Relaxed structures: amorphous Ta58Al34Si8 oxide

A learned potential made each cell by melting and quenching, and DFT then relaxed it at 0 K.

A cell of the glass, with its volume free (Al11O70Si3Ta19), relaxed in r2SCAN+rVV10:
103
Lattice="11.1953 0 0 0 11.1953 0 0 0 11.1953" pbc="T T T"
O 3.318 1.712 0.335
Al 7.234 2.342 0.283
O 5.853 3.376 0.516
Ta 7.461 7.327 0.481
O 5.827 8.119 0.462
O 8.66 3.343 0.587
O 4.303 10.105 0.857
O 0.065 1.634 1.015
Si 5.444 4.843 0.977
O 0.024 7.545 1.133
Ta 2.891 0.08 1.242
O 6.76 5.742 1.319
O 8.567 8.543 1.302
O 7.413 1.024 1.365
Ta 10.303 3.328 1.353
O 3.072 7.22 1.389
Ta 8.213 10.568 1.589
O 10.87 5.188 1.742
O 1.292 10.542 1.945
O 4.402 4.969 2.219
Al 0.084 0.473 2.462
O 9.695 11.008 2.619
O 3.306 0.891 2.852
Ta 11.188 6.866 2.933
O 7.063 10.052 2.911
O 9.984 2.767 3.064
Ta 3.708 7.015 3.129
O 5.236 7.959 3.142
O 1.452 5.879 3.625
Al 4.241 4.07 3.718
O 9.643 6.451 3.841
O 0.675 1.238 3.969
O 2.658 3.361 4.007
Al 6.401 8.942 4.032
O 0.279 8.373 4.109
Al 2.442 1.585 4.17
O 5.655 3.213 4.15
O 2.863 8.171 4.363
O 4.044 5.65 4.522
O 7.438 7.613 4.497
Al 1.517 4.491 4.781
O 8.273 2.448 4.869
Ta 10.177 2.072 5.022
O 0.12 3.56 5.162
Ta 6.862 3.553 5.53
O 7.907 5.104 5.452
Ta 8.701 6.831 5.527
O 5.962 9.72 5.497
O 3.414 1.22 5.559
Ta 1.449 8.705 5.589
O 10.079 0.163 5.742
O 1.769 10.517 5.776
O 2.184 5.161 6.251
O 10.594 6.262 6.304
O 5.369 4.652 6.466
O 4.871 7.579 6.527
O 8.648 8.714 6.495
Si 2.987 0.098 6.601
Ta 3.986 5.91 6.607
Si 5.231 9.158 6.789
O 9.847 2.408 6.907
O 0.01 8.809 6.87
O 2.11 7.442 6.955
O 3.9 10.025 7.024
O 7.002 2.716 7.245
Ta 9.87 10.153 7.193
O 8.084 6.614 7.529
Ta 0.676 6.187 7.602
O 8.532 0.378 7.977
O 2.537 0.8 7.95
O 0.777 4.442 8.149
Al 7.739 8.34 8.151
O 6.139 9.168 8.168
Ta 8.527 2.278 8.273
O 3.88 5.672 8.454
O 11.097 10.86 8.572
O 9.312 4.119 8.758
O 8.899 9.433 8.867
O 10.632 6.598 9.102
O 4.233 2.987 9.172
Ta 8.303 5.639 9.184
Al 0.069 3.339 9.261
O 6.68 4.766 9.326
Al 4.902 4.577 9.358
O 10.144 1.989 9.541
O 4.533 0.04 9.649
Ta 3.223 1.503 9.614
O 1.321 2.139 9.71
O 7.438 7.426 9.729
Al 8.257 10.938 9.718
O 7.558 1.593 9.893
O 3.93 8.264 9.925
Ta 0.095 0.524 10.218
O 1.715 6.375 10.379
Ta 5.156 9.602 10.412
O 1.846 11.061 10.633
O -0.001 4.202 10.811
O 7.039 10.193 10.769
O 4.555 5.484 10.91
Al 3.348 6.894 10.855
O 9.046 6.046 10.969
Ta 11.152 6.146 10.995
O 9.611 10.993 10.96

A cell of the glass, with its volume free (Al11O68Si2Ta19), relaxed in r2SCAN+rVV10:
100
Lattice="11.2069 0 0 0 11.2069 0 0 0 11.2069" pbc="T T T"
O 0.325 6.755 0.138
O 6.693 8.835 0.05
O 10.533 0.777 0.166
Ta 8.39 9.488 0.331
Al 4.646 2.005 0.363
Ta 9.004 3.977 0.587
O 4.47 0.307 0.749
O 8.183 2.169 0.847
Ta 2.065 6.908 1.133
O 1.583 2.145 1.172
O 2.19 5.033 1.192
Al 3.216 10.403 1.247
O 5.295 6.91 1.285
O 3.546 8.647 1.306
O 4.263 3.225 1.507
Al 10.604 7.506 1.495
O 9.128 8.338 1.643
O 8.317 10.901 1.642
O 0.852 8.535 1.819
Ta 9.604 1.033 2.007
O 8.953 5.198 1.97
O 10.16 2.997 2.125
Ta 2.497 3.344 2.197
O 10.925 10.982 2.509
O 11.115 6.337 2.707
O 2.82 6.788 2.87
O 2.576 10.64 2.853
Ta 4.601 7.45 2.954
Ta 10.524 4.663 3.256
O 1.056 4.063 3.37
O 5.383 9.114 3.385
Ta 1.017 9.859 3.362
O 5.612 6.057 3.69
O 9.017 1.28 3.79
O 3.02 2.346 3.786
O 6.916 11.03 4.278
O 1.352 8.335 4.467
Si 5.841 9.917 4.735
Si 8.118 0.627 4.97
O 9.925 4.863 5.031
O 0.529 10.756 4.99
O 3.856 7.288 5.112
O 6.405 4.21 5.347
Ta 5.071 5.483 5.424
O 4.608 10.587 5.448
O 3.583 4.409 5.539
Ta 2.961 2.422 5.687
O 6.603 8.798 5.7
O 9.019 10.698 5.762
O 1.158 3.057 5.935
O 7.74 1.737 6.015
Ta 2.175 7.629 6.034
O 2.56 0.711 6.324
O 0.623 6.392 6.343
Al 7.249 3.282 6.498
Ta 10.691 10.759 6.545
O 4.707 2.297 6.633
Ta 10.168 5.61 6.83
O 9.032 7.073 6.909
O 2.415 9.233 6.895
Al 3.691 10.568 6.93
O 5.82 6.327 6.959
O 10.9 8.878 6.981
O 10.797 1.377 7.065
O 8.566 4.287 7.331
Ta 6.233 8.137 7.427
O 3.063 6.537 7.487
O 4.876 9.26 7.669
Ta 0.8 2.711 7.788
O 2.679 2.862 7.953
O 6.545 3.032 8.134
O 11.039 4.289 8.151
O 4.132 0.417 8.41
Ta 9.669 8.405 8.402
O 7.775 8.727 8.406
Ta 4.635 2.408 8.53
O 10.154 10.517 8.523
O 10.477 6.645 8.817
Al 8.029 3.657 8.892
O 4.483 4.28 9.123
Ta 3.503 5.852 9.123
O 0.511 1.56 9.406
O 8.814 2.151 9.44
O 5.22 7.097 9.365
Al 9.943 0.709 9.621
O 1.821 5.202 9.551
Al 0.158 5.561 9.933
Al 3.664 0.084 10.11
O 3.47 1.92 10.224
O 4.237 9.632 10.216
O 5.936 1.928 10.332
O 9.663 8.71 10.324
O 8.306 11.069 10.283
O 7.853 4.516 10.401
Al 7.573 1.418 10.555
O 3.157 7.008 10.731
O 10.566 4.293 10.868
Al 1.064 1.132 11.048
Ta 4.939 8.107 10.951
O 2.125 10.927 11.076

A cell of the glass, with its volume free (Al11O70Si3Ta19), relaxed in r2SCAN+rVV10:
103
Lattice="11.2585 0 0 0 11.2585 0 0 0 11.2585" pbc="T T T"
O 8.259 3.91 0.12
O 9.521 6.107 0.072
O 3.869 1.203 0.206
Ta 4.358 10.536 0.206
Al 1.704 4.877 0.377
O 2.325 6.512 0.419
O 2.761 3.596 0.473
O 5.576 3.358 0.577
Ta 10.114 4.277 0.589
Al 8.17 6.937 0.947
O 7.94 9.945 0.907
O 7.579 1.269 1.026
Al 4.053 2.723 1.125
O 6.855 5.829 1.099
O 2.701 10.082 1.211
Ta 0.991 9.495 1.475
O 0.525 5.001 1.727
O 5.289 10.69 1.946
O 0.642 7.894 2.329
O 9.599 3.915 2.408
O 8.858 7.585 2.394
Ta 7.46 11.057 2.382
O 0.297 10.788 2.616
O 4.056 2.466 2.868
Al 0.672 6.281 2.939
O 9.114 11.204 3.183
O 3.442 8.789 3.28
O 6.741 1.303 3.52
O 10.908 1.803 3.619
O 6.818 9.693 3.626
Si 10.613 0.216 3.746
Ta 4.933 9.892 3.771
O 10.481 5.886 3.928
Ta 10.641 3.599 4.027
O 7.027 6.554 4.085
Ta 5.239 2.098 4.237
O 1.952 6.502 4.187
Ta 8.896 6.989 4.153
O 5.893 3.983 4.353
O 1.124 4.061 4.394
O 4.446 0.227 4.509
Ta 2.779 8.127 5.014
O 10.773 10.939 5.216
O 9.283 8.442 5.255
O 4.663 8.71 5.364
Al 1.821 5.237 5.485
Ta 6.621 5.27 5.463
O 1.693 9.47 5.567
O 9.818 3.419 5.661
O 8.565 5.667 5.686
O 5.134 2.24 6.144
O 3.256 4.558 6.219
O 6.925 8.981 6.262
O 5.545 6.393 6.543
O 3.019 7.07 6.526
Al 0.668 10.634 6.469
Si 8.487 8.878 6.643
O 0.68 5.798 6.702
O 7.256 3.957 6.833
Al 8.981 4.377 6.867
O 1.278 0.928 6.953
O 9.126 10.196 7.265
Ta 5.376 8.501 7.351
O 7.374 1.211 7.493
O 8.596 7.543 7.603
O 3.966 9.669 7.601
Ta 3.948 5.517 7.661
Ta 5.964 2.424 7.856
O 0.682 3.441 7.873
Al 8.879 0.492 7.988
Si 0.62 1.814 8.139
O 0.791 9.795 8.095
O 10.278 1.485 8.212
O 5.109 4.234 8.294
O 9.721 5.045 8.325
Ta 0.498 5.216 8.463
O 4.554 7.233 8.615
Al 2.536 9.7 8.618
O 6.569 9.108 8.742
O 4.542 1.672 8.781
O 2.455 5.566 8.93
O 11.014 6.99 9.16
Ta 8.954 6.846 9.327
Al 0.102 8.744 9.447
O 1.523 1.651 9.466
O 7.46 5.672 9.468
O 2.124 8.256 9.531
O 7.049 2.809 9.584
O 9.48 8.875 9.616
O 8.501 0.241 9.778
Al 3.164 1.305 9.799
O 3.178 10.768 9.841
Ta 7.669 9.696 10.246
Ta 3.514 7.168 10.412
O 0.344 4.612 10.493
O 4.75 5.717 10.628
O 6.024 10.704 10.613
Ta 8.312 1.996 10.79
O 7.682 7.816 10.762
Ta 6.37 4.763 10.913
O 0.257 9.469 11.067
O 10.138 2.428 11.204
O 4.429 8.578 11.196

A cell of the glass, with its volume free (Al11O68Si2Ta19), relaxed in r2SCAN+rVV10:
100
Lattice="11.0833 0 0 0 11.0833 0 0 0 11.0833" pbc="T T T"
O 0.491 7.379 0.215
O 9.622 9.762 0.349
Al 1.889 1.812 0.709
Ta 6.526 1.802 0.67
O 7.035 9.469 0.685
O 7.504 3.482 0.824
O 8.536 7.414 0.887
O 3.336 6.622 1.038
O 5.196 0.531 1.232
Ta 10.283 8.249 1.174
Al 3.915 10.468 1.189
O 2.301 0.185 1.26
O 3.111 2.958 1.267
O 9.964 4.506 1.422
O 0.358 2.182 1.456
O 5.408 7.936 1.901
Ta 7.229 8.094 2.126
O 7.453 1.491 2.436
O 3.277 9.334 2.437
O 0.31 9.182 2.49
Al 1.721 10.233 2.59
Ta 10.92 3.443 2.716
Ta 3.717 7.268 2.768
Ta 3.505 3.605 2.935
O 9.899 7.186 2.899
O 5.365 2.915 3.031
O 1.494 4.156 3.047
O 7.221 6.353 2.977
O 4.01 5.386 3.254
O 1.909 7.319 3.378
O 7.642 9.245 3.588
Si 6.581 2.027 3.673
O 1.481 0.05 4.051
O 9.48 4.309 4.074
Ta 0.222 7.588 4.118
O 10.617 2.134 4.154
O 3.045 2.362 4.3
Ta 8.349 5.776 4.345
O 6.045 0.634 4.427
O 4.445 7.675 4.608
O 7.505 2.785 4.806
O 0.371 5.989 5.022
Ta 7.314 10.484 5.027
O 8.716 0.547 5.281
O 9.114 7.19 5.313
O 0.308 9.016 5.294
Ta 9.466 2.467 5.624
O 7.167 5.225 5.609
Ta 1.449 10.509 5.793
O 5.154 3.041 5.895
O 2.98 9.572 5.969
Ta 3.365 2.772 6.146
O 2.482 4.369 6.106
Al 6.705 3.702 6.39
O 10.796 3.819 6.416
Ta 3.923 7.807 6.428
O 6.339 9.78 6.42
O 2.324 6.951 6.618
O 2.32 1.119 6.714
Ta 0.863 5.264 6.735
O 8.191 3.083 7.133
Al 9.095 7.437 7.06
O 9.131 9.167 7.141
O 9.99 1.523 7.221
O 5.085 6.575 7.268
O 0.306 10.572 7.334
O 10.626 6.623 7.504
O 7.03 0.832 7.892
O 7.733 6.81 7.933
O 4.423 9.002 8.03
Al 5.894 10.425 8.042
O 3.606 2.79 8.12
O 6.105 4.191 8.077
Si 10.216 9.822 8.136
Ta 8.577 1.637 8.507
O 1.31 5.283 8.623
O 4.561 0.383 8.696
Ta 2.803 0.912 8.665
Ta 6.249 6.05 8.743
O 10.821 8.621 9.066
O 2.125 10.326 9.114
O 9.371 10.892 9.088
Al 4.811 3.534 9.163
Al 3.237 9.041 9.347
Ta 0.395 6.8 9.388
O 6.847 9.667 9.354
O 2.504 7.455 9.592
O 9.11 3.064 9.729
O 4.395 5.111 9.689
O 10.085 5.744 10.03
O 2.029 1.828 10.074
O 5.376 7.315 10.066
O 7.367 5.48 10.228
O 5.426 2.56 10.436
Al 3.754 6.501 10.457
Al 8.201 10.287 10.483
O 7.732 0.928 10.589
Al 5.836 8.921 10.582
O 4.187 9.512 10.807
Ta 8.799 4.478 10.932

A cell of the glass, with its volume free (Al11O70Si3Ta19), relaxed in r2SCAN+rVV10:
103
Lattice="11.0883 0 0 0 11.0883 0 0 0 11.0883" pbc="T T T"
O 0.258 3.57 0.055
Ta 10.981 5.452 0.138
O 7.067 7.848 0.128
Al 7.663 9.624 0.051
Ta 5.161 4.019 0.216
O 7.397 0.302 0.445
O 10.469 0.655 0.542
O 6.745 5.033 0.466
Si 10.681 10.147 0.459
Al 7.727 2.005 0.725
O 9.502 6.342 0.89
Ta 2.705 6.675 0.914
O 3.842 5.249 0.991
O 9.247 9.531 1.153
O 0.915 9.623 1.226
O 2.507 1.13 1.431
Ta 7.565 6.438 1.478
O 1.28 5.497 1.787
O 4.796 3.078 1.957
O 7.43 2.67 2.329
O 5.828 6.651 2.361
O 2.572 7.741 2.534
O 8.19 5.247 2.803
O 5.319 9.334 2.827
Al 9.161 9.024 2.9
O 7.794 7.97 2.985
Ta 1.337 9.167 3.063
O 10.718 8.4 3.209
Ta 2.24 1.226 3.331
O 9.484 1.816 3.262
Al 1.132 4.633 3.331
O 0.489 0.09 3.4
O 4.177 1.109 3.43
Ta 5.748 2.394 3.394
O 1.876 3.037 3.363
O 10.53 4.296 3.388
O 2.861 10.305 3.562
Ta 8.823 3.674 3.659
Ta 5.863 7.747 3.899
O 6.399 0.672 3.996
Si 10.166 0.65 4.08
O 6.58 3.988 4.226
O 9.147 10.387 4.186
Ta 4.862 10.49 4.263
O 4.423 6.207 4.392
O 1.784 5.591 4.682
O 1.491 8.539 4.923
O 4.255 8.555 4.949
O 4.667 2.919 5.011
O 6.531 9.416 4.986
Ta 2.791 7.235 5.109
O 2.322 1.218 5.357
O 10.619 1.279 5.482
O 8.793 3.824 5.501
Ta 5.339 4.814 5.462
O 6.595 6.749 5.488
Al 7.98 10.113 5.602
Al 3.28 2.628 6.105
O 4.632 11.032 6.233
O 3.676 4.467 6.427
O 7.962 0.517 6.51
O 1.559 3.123 6.494
O 8.4 8.87 6.801
Ta 0.77 1.162 6.928
Ta 1.736 5.005 6.949
O 11.048 5.42 6.869
O 2.612 6.828 6.887
Al 8.05 4.381 6.974
O 6.319 4.553 6.967
Al 7.369 7.383 6.995
O 10.822 10.659 7.303
O 8.471 6.039 7.417
O 2.246 0.141 7.758
O 3.847 2.216 7.813
Ta 4.089 0.123 8.009
Al 10.089 6.231 8.038
O 8.161 3.051 8.087
O 10.53 7.871 8.138
Ta 7.829 1.267 8.177
O 11.065 2.183 8.302
O 6.235 7.459 8.343
Ta 9.787 9.51 8.436
O 4.424 9.45 8.637
O 2.156 4.597 8.703
O 6.078 0.704 8.772
Al 3.555 3.569 8.966
O 9.251 0.64 9.158
O 8.176 9.431 9.448
O 4.924 4.499 9.512
O 10.261 5.416 9.538
Ta 5.417 8.266 9.808
O 10.812 9.651 10.037
O 1.4 1.269 10.177
Ta 10.646 2.005 10.238
O 3.969 0.534 10.258
Al 5.774 0.554 10.584
O 3.365 2.938 10.65
O 1.304 6.692 10.729
O 5.833 9.861 10.746
O 8.96 2.692 10.843
O 3.973 7.534 10.767
Si 2.774 1.437 10.956
O 6.126 2.305 10.967

A cell of the glass, with its volume free (Al11O70Si3Ta19), relaxed in r2SCAN+rVV10:
103
Lattice="11.2018 0 0 0 11.2018 0 0 0 11.2018" pbc="T T T"
Al 1.324 4.637 0.103
O 10.924 3.934 0.287
O 3.078 0.363 0.458
Ta 9.487 5.036 0.517
O 10.197 6.713 0.485
O 8.25 0.178 0.639
O 4.636 3.978 0.657
O 4.812 8.52 0.701
O 8.58 8.679 0.817
O 6.992 2.491 1.148
Ta 10.781 8.63 1.15
O 1.402 8.797 1.437
O 5.485 0.263 1.541
O 0.959 1.619 1.511
O 1.756 5.552 1.53
Si 3.903 0.55 1.799
O 10.377 10.333 1.773
O 6.845 7.266 2.131
O 9.504 1.839 2.157
O 8.702 4.568 2.153
O 3.869 2.043 2.415
Ta 5.107 7.705 2.439
Al 8.974 0.05 2.463
Ta 4.531 3.813 2.487
O 4.376 5.884 2.467
Al 8.32 8.132 2.625
Ta 7.929 2.885 2.817
O 10.158 7.832 2.803
Al 2.137 9.309 2.922
O 3.127 10.833 2.98
Ta 0.066 1.842 3.096
Ta 2.386 5.968 3.239
O 3.066 7.856 3.213
O 5.27 9.452 3.241
O 8.002 9.81 3.191
O 7.554 0.976 3.318
O 6.202 3.636 3.361
O 2.895 4.144 3.444
O 0.026 3.633 3.483
Ta 6.371 10.757 3.971
O 10.177 0.254 4.053
O 0.626 6.146 4.134
O 8.391 7.154 4.164
O 1.253 9.912 4.344
O 1.362 1.461 4.394
O 8.868 2.975 4.525
Al 10.149 6.936 4.462
Al 2.376 0.12 4.598
O 5.273 1.01 4.625
O 5.489 7.259 4.572
Al 0.179 4.577 4.936
Al 7.046 6.777 5.141
O 3.179 5.96 5.151
Ta 10.675 10.162 5.449
O 9.846 5.245 5.515
O 10.574 8.323 5.47
O 7.009 5.116 5.572
O 6.436 10.076 5.713
O 4.323 3.19 5.801
Al 4.299 7.117 5.89
Si 5.396 1.966 5.975
Ta 8.247 3.916 6.048
O 1.406 3.978 6.009
O 3.027 11.158 6.149
O 6.895 2.555 6.156
O 8.96 10.249 6.334
Ta 3.099 4.477 6.584
O 3.956 8.652 6.6
O 7.419 7.518 6.68
O 4.738 5.893 7.142
O 0.241 10.792 7.065
O 5.187 0.971 7.237
Ta 7.589 9.239 7.218
Ta 4.32 10.414 7.282
O 2.176 6.065 7.522
O 8.485 3.827 7.952
O 5.962 9.592 8.15
O 3.305 3.47 8.223
O 0.873 8.643 8.61
Al 5.281 5.89 8.814
O 8.315 8.896 8.935
Ta 1.904 7.103 9
Ta 0.083 10.436 8.976
O 6.034 4.241 9.105
O 3.822 10.296 9.076
Si 7.564 3.625 9.282
O 9.562 11.122 9.3
O 5.919 7.368 9.503
O 3.371 7.947 9.744
O 1.067 0.514 9.843
O 7.516 2.091 9.779
O 3.904 5.421 9.814
Ta 4.067 3.534 9.99
Ta 5.024 8.924 10.007
O 1.091 5.901 10.125
O 4.979 1.853 10.316
O 8.248 4.639 10.374
O 10.558 9.267 10.498
O 6.536 10.317 10.462
Ta 8.561 9.907 10.567
O 2.268 3.141 10.794
Ta 6.54 1.098 11.178
Al 1.777 1.397 11.192
